Relaxed structures from a DFT study of Bi on Al's site at the 1/2⟨110⟩ edge dislocation in Al (Fm-3m)

They can include metastable forms and reference structures, such as a clean host or a free molecule. Learned potentials proposed many of the starting structures, and made any amorphous part.

The defect in the dipole's cell (Al743Bi), relaxed in PBEsol with the first 502 atoms held:
744
Lattice="44.2214 0 0 0.0733 27.8419 2.4589 0 0 9.8355" pbc="T T T"
Al 5.705 1.381 0.748
Al 17.616 1.38 0.744
Al 8.663 1.494 0.717
Al 11.652 1.538 0.703
Al 14.649 1.497 0.713
Al 26.454 0.918 0.82
Al 23.516 1.069 0.798
Al 2.763 1.239 0.775
Al 20.571 1.227 0.774
Al 23.913 7.932 0.781
Al 21.132 8.079 0.795
Al 18.395 8.247 0.841
Al 4.997 8.258 0.827
Al 7.69 8.405 0.917
Al 15.707 8.394 0.939
Al 10.361 8.413 1.019
Al 13.035 8.398 1.031
Al 7.086 3.719 1.524
Al 16.238 3.718 1.517
Al 10.112 3.793 1.476
Al 13.195 3.79 1.47
Al 25.085 3.265 1.61
Al 22.164 3.411 1.589
Al 4.118 3.578 1.564
Al 19.221 3.568 1.561
Al 25.406 10.202 1.598
Al 22.637 10.352 1.61
Al 3.505 10.539 1.625
Al 19.889 10.521 1.634
Al 28.343 17.11 1.567
Al 25.61 17.272 1.602
Al 22.864 17.443 1.628
Al 0.529 17.454 1.637
Al 3.306 17.599 1.646
Al 20.097 17.596 1.641
Al 6.101 17.719 1.649
Al 17.312 17.719 1.646
Al 8.904 17.8 1.65
Al 11.71 17.828 1.65
Al 14.514 17.8 1.649
Al 6.241 10.697 1.658
Al 17.155 10.689 1.668
Al 8.977 10.79 1.696
Al 11.7 10.8 1.716
Al 14.421 10.78 1.704
Al 11.655 6.036 2.095
Al 8.524 6.027 2.199
Al 14.783 6.018 2.173
Al 32.456 19.421 2.204
Al 35.13 19.397 2.23
Al 5.454 5.922 2.335
Al 17.883 5.912 2.322
Al 29.784 19.413 2.287
Al 37.802 19.424 2.337
Al 23.745 5.62 2.411
Al 20.845 5.761 2.386
Al 24.095 12.63 2.425
Al 21.346 12.799 2.448
Al 27.1 19.546 2.389
Al 40.5 19.578 2.42
Al 24.37 19.717 2.442
Al 1.468 26.739 2.443
Al 22.008 26.727 2.445
Al 4.394 26.88 2.424
Al 19.069 26.879 2.423
Al 7.321 27.003 2.404
Al 16.133 27.007 2.401
Al 4.802 12.976 2.467
Al 18.598 12.964 2.473
Al 7.563 13.094 2.491
Al 10.326 13.146 2.512
Al 13.083 13.143 2.515
Al 15.841 13.085 2.497
Al 43.249 19.729 2.456
Al 1.818 19.867 2.466
Al 21.592 19.866 2.459
Al 4.633 19.992 2.464
Al 18.784 19.995 2.46
Al 7.463 20.091 2.46
Al 10.297 20.148 2.455
Al 13.13 20.15 2.454
Al 15.961 20.096 2.456
Al 27.911 26.417 2.5
Al 24.955 26.569 2.469
Al 22.045 1.147 3.245
Al 4.233 1.311 3.221
Al 19.095 1.305 3.219
Al 7.181 1.444 3.191
Al 16.135 1.446 3.186
Al 10.153 1.526 3.166
Al 13.155 1.528 3.164
Al 22.517 8.003 3.244
Al 25.527 14.91 3.235
Al 24.986 0.992 3.268
Al 19.757 8.16 3.271
Al 6.349 8.34 3.325
Al 17.047 8.333 3.343
Al 22.78 15.08 3.26
Al 20.027 15.244 3.281
Al 3.373 15.255 3.282
Al 6.145 15.385 3.292
Al 17.263 15.379 3.293
Al 8.927 15.467 3.3
Al 11.709 15.494 3.305
Al 14.488 15.464 3.302
Al 26.151 21.96 3.344
Al 41.551 21.98 3.324
Al 0.233 22.114 3.297
Al 23.22 22.108 3.301
Al 3.112 22.243 3.283
Al 20.329 22.245 3.282
Al 5.983 22.359 3.272
Al 8.851 22.444 3.263
Al 14.583 22.448 3.261
Al 17.453 22.364 3.269
Al 11.717 22.477 3.258
Al 9.027 8.428 3.433
Al 38.572 21.845 3.403
Al 11.697 8.394 3.499
Al 14.37 8.41 3.452
Al 29.195 21.825 3.464
Al 32.335 21.783 3.596
Al 35.453 21.777 3.557
Al 11.652 3.796 3.923
Al 20.697 3.488 4.035
Al 17.735 3.647 4
Al 5.596 3.651 4.005
Al 8.59 3.769 3.958
Al 14.726 3.768 3.95
Al 29.711 17.058 4.007
Al 26.977 17.185 4.044
Al 23.627 3.337 4.059
Al 24.019 10.274 4.062
Al 21.261 10.434 4.079
Al 4.874 10.62 4.099
Al 18.521 10.609 4.109
Al 15.787 10.747 4.146
Al 7.609 10.757 4.136
Al 24.239 17.359 4.075
Al 43.371 17.377 4.088
Al 1.915 17.529 4.102
Al 21.483 17.522 4.095
Al 4.702 17.663 4.107
Al 18.706 17.662 4.103
Al 7.502 17.765 4.108
Al 10.307 17.821 4.109
Al 13.113 17.821 4.108
Al 15.914 17.766 4.107
Al 39.931 24.183 4.148
Al 24.828 24.307 4.126
Al 42.873 24.327 4.119
Al 1.567 24.467 4.101
Al 21.895 24.46 4.102
Al 4.472 24.598 4.084
Al 18.979 24.6 4.082
Al 7.372 24.71 4.068
Al 16.072 24.715 4.065
Al 10.271 24.779 4.057
Al 13.17 24.782 4.056
Al 10.341 10.801 4.169
Al 13.059 10.794 4.173
Al 30.812 24.04 4.214
Al 33.891 24.019 4.233
Al 27.795 24.149 4.164
Al 36.945 24.056 4.194
Al 10.096 6.039 4.586
Al 13.213 6.032 4.57
Al 6.968 5.985 4.738
Al 16.353 5.978 4.715
Al 31.12 19.407 4.694
Al 33.794 19.418 4.661
Al 36.464 19.389 4.739
Al 19.376 5.836 4.822
Al 3.973 5.853 4.828
Al 28.445 19.463 4.802
Al 39.144 19.496 4.844
Al 11.724 27.094 4.846
Al 25.187 5.554 4.878
Al 22.299 5.689 4.859
Al 25.473 12.552 4.875
Al 22.72 12.714 4.894
Al 3.424 12.899 4.914
Al 19.973 12.884 4.919
Al 6.181 13.042 4.938
Al 17.221 13.032 4.944
Al 25.742 19.634 4.881
Al 41.868 19.656 4.902
Al 0.419 19.799 4.922
Al 22.986 19.793 4.912
Al 3.223 19.931 4.925
Al 20.191 19.933 4.919
Al 6.047 20.046 4.921
Al 17.374 20.05 4.917
Al 8.88 20.126 4.916
Al 14.546 20.129 4.914
Al 11.713 20.156 4.913
Al 26.432 26.49 4.943
Al 23.481 26.648 4.915
Al 44.226 26.667 4.911
Al 2.931 26.811 4.892
Al 20.538 26.804 4.893
Al 5.857 26.946 4.872
Al 17.601 26.947 4.871
Al 8.787 27.05 4.854
Al 14.664 27.054 4.852
Al 8.945 13.128 4.961
Al 14.462 13.121 4.967
Al 11.705 13.151 4.976
Al 29.393 26.355 4.975
Al 8.663 1.494 5.635
Al 11.652 1.538 5.621
Al 14.649 1.497 5.631
Al 26.454 0.919 5.738
Al 23.516 1.069 5.716
Al 2.763 1.239 5.692
Al 20.571 1.227 5.692
Al 5.705 1.381 5.666
Al 17.616 1.38 5.662
Al 23.913 7.932 5.698
Al 21.132 8.079 5.712
Al 4.997 8.258 5.745
Al 26.903 14.833 5.681
Al 24.154 14.994 5.707
Al 1.99 15.178 5.734
Al 21.405 15.164 5.73
Al 4.758 15.325 5.746
Al 18.647 15.317 5.747
Al 1.674 22.179 5.749
Al 21.772 22.178 5.749
Al 4.548 22.304 5.736
Al 18.89 22.308 5.734
Al 7.418 22.407 5.726
Al 16.018 22.412 5.723
Al 10.284 22.468 5.719
Al 13.15 22.47 5.718
Al 18.395 8.247 5.759
Al 7.69 8.405 5.835
Al 7.536 15.433 5.756
Al 15.876 15.428 5.757
Al 10.318 15.488 5.762
Al 13.099 15.486 5.763
Al 27.652 21.885 5.85
Al 40.076 21.911 5.812
Al 24.678 22.036 5.776
Al 43.008 22.048 5.767
Al 10.361 8.413 5.937
Al 13.035 8.397 5.948
Al 15.707 8.394 5.856
Al 37.025 21.797 5.938
Al 30.769 21.792 6.005
Al 33.892 21.778 6.059
Al 7.086 3.719 6.442
Al 16.238 3.718 6.435
Al 10.112 3.792 6.393
Al 13.195 3.789 6.388
Al 25.085 3.265 6.528
Al 22.164 3.411 6.507
Al 4.118 3.578 6.481
Al 19.221 3.568 6.479
Al 25.406 10.202 6.516
Al 22.637 10.352 6.528
Al 3.505 10.539 6.543
Al 28.343 17.11 6.485
Al 25.61 17.272 6.52
Al 22.864 17.443 6.545
Al 20.435 24.532 6.55
Al 5.922 24.658 6.534
Al 17.525 24.662 6.532
Al 8.822 24.752 6.52
Al 11.72 24.79 6.514
Al 14.621 24.756 6.518
Al 19.889 10.521 6.552
Al 6.241 10.697 6.576
Al 17.155 10.689 6.586
Al 8.977 10.79 6.614
Al 11.7 10.8 6.634
Al 14.421 10.78 6.622
Al 0.529 17.454 6.555
Al 3.306 17.599 6.564
Al 20.097 17.596 6.559
Al 6.101 17.719 6.567
Al 17.312 17.719 6.564
Al 8.904 17.8 6.567
Al 11.71 17.828 6.567
Al 14.514 17.8 6.566
Al 29.296 24.082 6.648
Al 38.444 24.113 6.628
Al 26.307 24.227 6.601
Al 41.407 24.255 6.591
Al 0.112 24.398 6.568
Al 23.359 24.385 6.572
Al 3.02 24.534 6.551
Al 32.348 24.023 6.691
Al 35.428 24.026 6.677
Al 11.655 6.036 7.013
Al 8.525 6.027 7.116
Al 14.782 6.018 7.09
Al 32.456 19.421 7.122
Al 35.13 19.397 7.148
Al 17.883 5.912 7.24
Al 29.784 19.413 7.205
Al 23.745 5.62 7.328
Al 20.845 5.761 7.304
Al 5.454 5.922 7.253
Al 24.095 12.63 7.343
Al 37.801 19.424 7.254
Al 27.1 19.546 7.307
Al 40.499 19.578 7.338
Al 4.394 26.88 7.342
Al 19.069 26.879 7.341
Al 7.321 27.003 7.321
Al 16.133 27.007 7.319
Al 10.255 27.081 7.307
Al 13.195 27.084 7.307
Al 21.346 12.799 7.365
Al 4.802 12.976 7.385
Al 18.598 12.964 7.391
Al 7.563 13.094 7.408
Al 10.326 13.146 7.43
Al 13.083 13.143 7.433
Al 15.841 13.085 7.415
Al 24.37 19.717 7.36
Al 43.249 19.729 7.374
Al 1.818 19.867 7.383
Al 21.592 19.866 7.376
Al 4.633 19.992 7.382
Al 18.784 19.995 7.377
Al 7.463 20.091 7.377
Al 10.297 20.148 7.373
Al 13.13 20.15 7.372
Al 15.961 20.096 7.374
Al 27.911 26.417 7.418
Al 24.955 26.569 7.387
Al 1.468 26.739 7.361
Al 22.008 26.727 7.363
Al 4.233 1.311 8.139
Al 19.095 1.305 8.136
Al 7.181 1.444 8.108
Al 16.135 1.446 8.104
Al 10.153 1.526 8.083
Al 13.154 1.528 8.081
Al 24.986 0.992 8.185
Al 22.045 1.147 8.163
Al 22.518 8.003 8.161
Al 19.757 8.159 8.188
Al 6.349 8.34 8.242
Al 25.527 14.91 8.153
Al 22.78 15.08 8.178
Al 20.027 15.244 8.198
Al 3.373 15.255 8.199
Al 6.145 15.385 8.21
Al 17.263 15.379 8.211
Al 8.927 15.467 8.218
Al 11.709 15.494 8.223
Al 14.488 15.464 8.22
Al 41.551 21.98 8.242
Al 0.233 22.114 8.215
Al 23.22 22.108 8.219
Al 3.112 22.243 8.201
Al 20.329 22.245 8.2
Al 5.983 22.359 8.19
Al 8.851 22.444 8.18
Al 14.583 22.448 8.178
Al 17.453 22.364 8.187
Al 11.717 22.477 8.176
Al 17.047 8.334 8.26
Al 38.571 21.845 8.321
Al 26.151 21.96 8.262
Al 9.026 8.428 8.35
Al 11.697 8.394 8.416
Al 14.37 8.41 8.369
Al 29.195 21.825 8.382
Al 32.335 21.783 8.514
Al 35.454 21.777 8.475
Al 11.652 3.796 8.841
Al 17.735 3.647 8.917
Al 5.597 3.651 8.922
Al 8.59 3.769 8.875
Al 14.726 3.768 8.867
Al 29.711 17.058 8.924
Al 23.627 3.337 8.976
Al 20.697 3.488 8.953
Al 24.019 10.274 8.979
Al 21.261 10.434 8.996
Al 4.874 10.62 9.017
Al 18.522 10.609 9.026
Al 26.977 17.185 8.961
Al 24.239 17.359 8.993
Al 43.371 17.377 9.005
Al 1.915 17.529 9.019
Al 21.483 17.522 9.012
Al 4.702 17.663 9.024
Al 18.706 17.662 9.021
Al 7.502 17.765 9.025
Al 10.307 17.821 9.026
Al 13.113 17.821 9.025
Al 15.914 17.766 9.024
Al 24.828 24.307 9.044
Al 42.874 24.327 9.037
Al 1.567 24.467 9.018
Al 21.895 24.46 9.019
Al 4.472 24.598 9.001
Al 18.979 24.6 8.999
Al 7.372 24.71 8.985
Al 16.072 24.715 8.983
Al 10.271 24.779 8.975
Al 13.17 24.782 8.974
Al 15.787 10.747 9.063
Al 7.609 10.757 9.053
Al 10.341 10.801 9.086
Al 13.059 10.794 9.09
Al 30.812 24.04 9.132
Al 27.795 24.149 9.081
Al 36.945 24.057 9.111
Al 39.931 24.182 9.066
Al 33.891 24.019 9.151
Al 10.095 6.039 9.503
Al 13.213 6.032 9.488
Al 16.352 5.978 9.631
Al 31.12 19.407 9.612
Al 33.794 19.418 9.578
Al 19.376 5.836 9.739
Al 3.973 5.853 9.745
Al 6.968 5.985 9.654
Al 36.464 19.389 9.656
Al 28.445 19.463 9.719
Al 25.187 5.554 9.795
Al 22.299 5.689 9.777
Al 25.473 12.552 9.792
Al 22.72 12.714 9.812
Al 3.424 12.899 9.832
Al 19.973 12.884 9.837
Al 39.145 19.496 9.761
Al 25.742 19.634 9.798
Al 41.868 19.656 9.819
Al 0.419 19.799 9.839
Al 22.986 19.793 9.829
Al 3.223 19.932 9.842
Al 20.191 19.933 9.836
Al 6.047 20.046 9.838
Al 17.374 20.05 9.834
Al 8.88 20.126 9.833
Al 14.546 20.129 9.831
Al 11.713 20.156 9.83
Al 23.481 26.648 9.833
Al 44.226 26.667 9.828
Al 2.931 26.811 9.81
Al 20.538 26.804 9.81
Al 5.857 26.946 9.79
Al 17.601 26.948 9.788
Al 8.787 27.05 9.771
Al 11.724 27.094 9.764
Al 14.664 27.054 9.77
Al 6.181 13.042 9.855
Al 17.221 13.032 9.861
Al 8.945 13.128 9.878
Al 14.462 13.122 9.884
Al 11.705 13.151 9.893
Al 29.393 26.355 9.893
Al 26.432 26.49 9.86
Al 26.903 14.833 10.599
Al 24.154 14.994 10.624
Al 21.405 15.164 10.648
Al 7.418 22.407 10.643
Al 16.018 22.412 10.64
Al 10.284 22.468 10.636
Al 13.15 22.47 10.635
Al 1.99 15.178 10.651
Al 4.758 15.325 10.664
Al 18.647 15.317 10.664
Al 7.536 15.433 10.673
Al 15.876 15.428 10.674
Al 10.318 15.488 10.68
Al 13.099 15.486 10.681
Al 40.076 21.911 10.729
Al 24.677 22.036 10.693
Al 43.008 22.048 10.684
Al 1.674 22.179 10.666
Al 21.772 22.178 10.667
Al 4.548 22.304 10.654
Al 18.89 22.308 10.651
Al 27.652 21.885 10.767
Al 30.769 21.792 10.922
Al 37.025 21.797 10.855
Al 33.892 21.778 10.976
Al 17.525 24.662 11.449
Al 8.822 24.751 11.437
Al 11.72 24.79 11.431
Al 14.621 24.756 11.435
Al 38.444 24.113 11.545
Al 26.307 24.227 11.519
Al 41.407 24.255 11.508
Al 0.112 24.398 11.485
Al 23.359 24.385 11.489
Al 3.02 24.534 11.468
Al 20.435 24.532 11.468
Al 5.922 24.658 11.452
Al 32.348 24.023 11.608
Al 35.428 24.026 11.594
Al 29.296 24.082 11.565
Al 10.255 27.081 12.225
Al 13.195 27.084 12.224
Al 32.313 0.707 0.848
Al 29.384 0.791 0.84
Al 38.209 0.808 0.837
Al 41.147 0.934 0.809
Al 44.061 1.09 0.794
Al 29.525 7.712 0.781
Al 32.335 7.657 0.782
Al 26.716 7.807 0.78
Al 40.919 7.838 0.774
Al 43.711 7.967 0.773
Al 2.262 8.105 0.786
Al 35.264 0.723 0.853
Al 36.602 10.138 1.509
Al 31.075 17.033 1.531
Al 33.794 17.021 1.52
Al 36.521 17.04 1.544
Al 30.88 3.039 1.64
Al 33.761 2.977 1.636
Al 36.698 3.037 1.639
Al 27.986 3.136 1.627
Al 39.638 3.123 1.611
Al 42.517 3.288 1.603
Al 1.196 3.433 1.587
Al 30.984 10.013 1.592
Al 33.8 9.984 1.594
Al 28.188 10.088 1.592
Al 39.405 10.11 1.593
Al 42.207 10.239 1.596
Al 0.757 10.384 1.604
Al 39.259 17.142 1.583
Al 41.997 17.299 1.617
Al 35.143 5.228 2.404
Al 32.322 5.322 2.434
Al 38.183 5.302 2.394
Al 29.476 5.388 2.434
Al 26.618 5.492 2.425
Al 41.005 5.513 2.415
Al 43.862 5.649 2.407
Al 2.519 5.784 2.388
Al 32.401 12.331 2.391
Al 29.622 12.382 2.398
Al 35.18 12.374 2.385
Al 37.975 12.434 2.393
Al 26.852 12.484 2.409
Al 40.751 12.515 2.41
Al 43.517 12.663 2.425
Al 2.05 12.821 2.444
Al 30.876 26.303 2.528
Al 33.877 26.273 2.537
Al 36.865 26.325 2.523
Al 39.824 26.446 2.489
Al 42.766 26.589 2.461
Al 1.3 1.164 3.244
Al 30.905 7.681 3.244
Al 33.651 7.653 3.245
Bi 36.626 7.679 3.238
Al 28.111 7.755 3.241
Al 39.603 7.797 3.24
Al 25.31 7.867 3.239
Al 42.341 7.904 3.234
Al 0.888 8.035 3.237
Al 31.036 14.691 3.186
Al 33.79 14.683 3.176
Al 36.556 14.716 3.194
Al 28.279 14.77 3.21
Al 39.326 14.805 3.218
Al 42.081 14.942 3.244
Al 30.854 0.747 3.31
Al 33.789 0.705 3.316
Al 27.92 0.85 3.29
Al 36.737 0.759 3.307
Al 39.677 0.869 3.287
Al 42.597 1.019 3.265
Al 3.639 8.179 3.26
Al 0.613 15.1 3.266
Al 2.653 3.505 4.036
Al 32.435 17.026 3.98
Al 35.155 17.024 3.987
Al 37.891 17.08 4.023
Al 32.34 3.024 4.106
Al 35.236 3.003 4.109
Al 29.438 3.085 4.094
Al 38.157 3.08 4.096
Al 26.538 3.197 4.078
Al 41.053 3.229 4.075
Al 43.96 3.363 4.055
Al 29.576 10.047 4.051
Al 32.364 10.008 4.053
Al 26.792 10.141 4.053
Al 35.141 10.123 4.074
Al 38.067 10.178 4.072
Al 40.838 10.19 4.057
Al 43.606 10.313 4.059
Al 2.137 10.461 4.072
Al 40.626 17.221 4.06
Al 33.797 5.338 4.896
Al 28.054 5.436 4.891
Al 30.918 5.357 4.896
Al 39.526 5.472 4.88
Al 42.414 5.587 4.872
Al 1.071 5.716 4.859
Al 28.234 12.427 4.863
Al 31.003 12.357 4.854
Al 33.771 12.371 4.857
Al 36.577 12.403 4.857
Al 39.38 12.489 4.87
Al 42.143 12.593 4.878
Al 0.675 12.742 4.894
Al 41.297 26.517 4.934
Al 36.66 5.26 4.986
Al 32.373 26.277 4.996
Al 35.376 26.288 4.993
Al 38.348 26.379 4.966
Al 32.409 14.689 5.642
Al 35.171 14.694 5.645
Al 41.134 0.948 5.734
Al 44.058 1.092 5.712
Al 29.526 7.712 5.703
Al 32.337 7.667 5.706
Al 26.716 7.807 5.698
Al 40.919 7.847 5.697
Al 43.711 7.967 5.695
Al 2.262 8.105 5.704
Al 29.656 14.724 5.657
Al 37.943 14.754 5.667
Al 40.707 14.875 5.694
Al 43.458 15.021 5.716
Al 32.323 0.721 5.772
Al 35.264 0.724 5.776
Al 29.386 0.792 5.758
Al 38.207 0.811 5.76
Al 35.141 7.663 5.809
Al 38.124 7.736 5.804
Al 31.074 17.036 6.449
Al 33.794 17.022 6.44
Al 27.99 3.138 6.546
Al 39.6 3.168 6.542
Al 42.508 3.294 6.519
Al 1.192 3.434 6.505
Al 30.977 10.017 6.511
Al 33.77 10.006 6.509
Al 36.602 10.021 6.483
Al 28.186 10.087 6.512
Al 39.433 10.131 6.513
Al 42.215 10.244 6.516
Al 0.759 10.384 6.524
Al 36.521 17.04 6.463
Al 39.258 17.143 6.502
Al 41.997 17.301 6.535
Al 30.888 3.046 6.556
Al 33.792 3.019 6.566
Al 36.697 3.029 6.591
Al 32.347 5.334 7.349
Al 26.62 5.492 7.343
Al 40.982 5.521 7.328
Al 43.853 5.65 7.324
Al 2.517 5.784 7.306
Al 32.396 12.338 7.314
Al 35.183 12.344 7.3
Al 29.621 12.382 7.318
Al 37.972 12.408 7.307
Al 26.852 12.484 7.328
Al 40.754 12.52 7.332
Al 43.517 12.663 7.345
Al 35.22 5.334 7.393
Al 29.485 5.391 7.352
Al 38.107 5.406 7.384
Al 2.05 12.821 7.363
Al 30.877 26.306 7.448
Al 36.866 26.327 7.441
Al 39.824 26.445 7.409
Al 42.763 26.592 7.381
Al 33.876 26.272 7.457
Al 31.037 14.692 8.106
Al 33.793 14.672 8.098
Al 36.557 14.714 8.105
Al 28.279 14.77 8.128
Al 39.323 14.797 8.138
Al 30.852 0.747 8.223
Al 33.794 0.715 8.232
Al 27.919 0.85 8.207
Al 36.736 0.758 8.233
Al 39.671 0.88 8.203
Al 42.599 1.018 8.178
Al 1.3 1.165 8.161
Al 30.935 7.681 8.161
Al 33.737 7.658 8.159
Al 36.631 7.696 8.16
Al 28.122 7.754 8.159
Al 39.521 7.786 8.156
Al 25.311 7.867 8.156
Al 42.313 7.902 8.151
Al 0.878 8.035 8.155
Al 3.637 8.179 8.178
Al 42.08 14.94 8.164
Al 0.613 15.1 8.184
Al 35.192 10.012 8.934
Al 38.012 10.078 8.934
Al 32.436 17.022 8.899
Al 35.155 17.021 8.905
Al 37.89 17.077 8.941
Al 32.333 3.016 9.015
Al 35.241 3.029 9.035
Al 29.438 3.084 9.01
Al 38.152 3.107 9.023
Al 26.537 3.197 8.995
Al 41.064 3.221 8.983
Al 43.961 3.362 8.971
Al 2.654 3.505 8.953
Al 29.583 10.045 8.969
Al 32.382 9.998 8.973
Al 26.795 10.14 8.972
Al 40.817 10.177 8.975
Al 43.597 10.31 8.976
Al 2.134 10.46 8.99
Al 40.626 17.218 8.979
Al 36.577 12.397 9.744
Al 33.758 5.317 9.809
Al 28.052 5.436 9.806
Al 30.91 5.353 9.811
Al 36.663 5.381 9.839
Al 39.57 5.452 9.795
Al 42.423 5.582 9.787
Al 1.073 5.716 9.775
Al 31.011 12.35 9.774
Al 33.793 12.326 9.768
Al 28.237 12.426 9.78
Al 39.362 12.452 9.781
Al 42.135 12.586 9.797
Al 0.672 12.741 9.811
Al 32.375 26.28 9.913
Al 35.376 26.29 9.911
Al 38.347 26.381 9.884
Al 41.294 26.52 9.851
Al 35.134 7.671 10.51
Al 38.123 7.741 10.51
Al 29.658 14.722 10.575
Al 32.415 14.675 10.556
Al 35.173 14.689 10.557
Al 37.941 14.749 10.579
Al 40.703 14.865 10.609
Al 43.456 15.02 10.633
